Relaxed crystal structures

Ni2Te4I (C2/m), relaxed in r2SCAN+rVV10:
{"group": "C2/m", "cell": {"a": 32.742, "b": 3.777, "c": 5.925, "beta": 94.09}, "sites": [["Ni", "4i", 0.2001, 0, 0.9844], ["Ni", "4i", 0.597, 0, 0.9364], ["I", "4i", 0.9327, 0, 0.3487], ["Te", "4i", 0.3343, 0, 0.2447], ["Te", "4i", 0.7337, 0, 0.2242], ["Te", "4i", 0.1326, 0, 0.1768], ["Te", "4i", 0.5315, 0, 0.1598]]}

VSe2I2 (C2/m), relaxed in r2SCAN:
{"group": "C2/m", "cell": {"a": 7.153, "b": 12.224, "c": 7.62, "beta": 108.94}, "sites": [["V", "4g", 0, 0.1313, 0], ["Se", "4i", 0.1032, 0, 0.2829], ["Se", "4i", 0.2952, 0, 0.0984], ["I", "8j", 0.2599, 0.2921, 0.2275]]}

MnGe2Se4 (C2/m), relaxed in HSE06+D3:
{"group": "C2/m", "cell": {"a": 12.128, "b": 3.688, "c": 7.854, "beta": 102.81}, "sites": [["Mn", "2a", 0, 0, 0], ["Ge", "4i", 0.5225, 0, 0.357], ["Se", "4i", 0.1473, 0, 0.3387], ["Se", "4i", 0.6256, 0, 0.8836]]}

EuGeBr (P-3m1), relaxed in r2SCAN+rVV10:
{"group": "P-3m1", "cell": {"a": 4.2, "c": 11.189}, "sites": [["Eu", "2c", 0, 0, 0.2089], ["Ge", "2d", "1/3", "2/3", 0.0409], ["Br", "2d", "1/3", "2/3", 0.6369]]}

CrI2Cl (C2/m), relaxed in r2SCAN+rVV10:
{"group": "C2/m", "cell": {"a": 6.803, "b": 11.16, "c": 6.924, "beta": 107.96}, "sites": [["Cr", "4g", 0, 0.1572, 0], ["I", "8j", 0.2475, 0.3257, 0.237], ["Cl", "4i", 0.193, 0, 0.2029]]}
